Relaxed structures from a DFT study of XeF2 adsorbed on Si0.5Ge0.5(100)-(2×1), with one Cl on each dimer atom

They can include metastable forms and reference structures, such as a clean host or a free molecule. Learned potentials proposed many of the starting structures, and made any amorphous part.

A slab (Cl8F2Ge28H16Si28Xe), relaxed in r2SCAN+rVV10 with the first 32 atoms held:
83
Lattice="11.0667 0 0 0 11.0667 0 0 0 32" pbc="T T F"
H 3.596 0.844 5.008
H 9.13 0.837 5.006
H 4.705 1.918 5.013
H 10.255 1.961 5.027
H 0.814 3.579 5.035
H 6.37 3.603 5.013
H 1.926 4.693 5.019
H 7.489 4.716 5.039
H 9.122 6.337 5.039
H 3.593 6.367 5
H 4.722 7.495 5.027
H 10.248 7.492 5.04
H 0.82 9.111 5.042
H 6.348 9.117 5.04
H 1.931 10.231 5.012
H 7.464 10.232 5.009
Ge 2.767 0 5.954
Ge 8.3 0 5.954
Si 0 2.767 5.954
Ge 5.533 2.767 5.954
Ge 2.767 5.533 5.954
Si 8.3 5.533 5.954
Si 0 8.3 5.954
Si 5.533 8.3 5.954
Si 1.383 1.383 7.337
Ge 6.917 1.383 7.337
Si 4.15 4.15 7.337
Ge 9.683 4.15 7.337
Si 1.383 6.917 7.337
Si 6.917 6.917 7.337
Ge 4.15 9.683 7.337
Ge 9.683 9.683 7.337
Si 2.733 2.8 8.677
Si 0.041 5.514 8.702
Ge 5.53 5.538 8.723
Ge 2.752 8.284 8.729
Si 8.27 8.275 8.676
Si 5.54 11.059 8.709
Ge 0.005 0.044 8.755
Ge 8.327 2.752 8.774
Ge 4.141 1.405 10.022
Ge 9.653 6.88 10.023
Si 1.37 4.135 10.114
Si 6.932 4.16 10.064
Ge 6.888 9.628 10.105
Si 1.407 9.704 10.056
Si 9.712 1.412 10.199
Ge 4.135 6.917 10.21
Si 2.767 0.003 11.375
Ge 5.539 2.836 11.432
Si 8.224 5.541 11.417
Ge 0.009 8.313 11.367
Ge 8.354 10.995 11.517
Si 0.036 2.777 11.555
Ge 2.738 5.464 11.608
Si 5.515 8.313 11.605
Si 1.461 1.341 12.823
Ge 6.8 1.252 12.826
Si 4.086 9.763 12.844
Ge 9.677 4.277 12.88
Ge 1.292 6.942 12.933
Si 6.94 6.905 12.864
Si 9.806 9.661 12.857
Ge 4.318 4.249 13.021
Si 0.506 10.639 14.044
Si 4.965 0.449 14.129
Ge 3.3 2.274 14.074
Ge 8.185 2.758 14.121
Ge 8.803 7.87 14.058
Ge 2.227 8.885 14.079
Si 10.516 6.105 14.197
Si 6.064 5.399 14.489
F 6.468 3.678 14.641
F 7.463 5.599 15.338
Cl 4.734 6.025 15.903
Cl 8.242 8.556 16.032
Cl 0.082 11.046 16.003
Cl 8.75 2.35 16.124
Cl 2.707 2.661 16.125
Cl 10.961 5.6 16.123
Cl 5.491 11.063 16.051
Cl 2.617 8.597 16.186
Xe 7.792 5.365 18.829
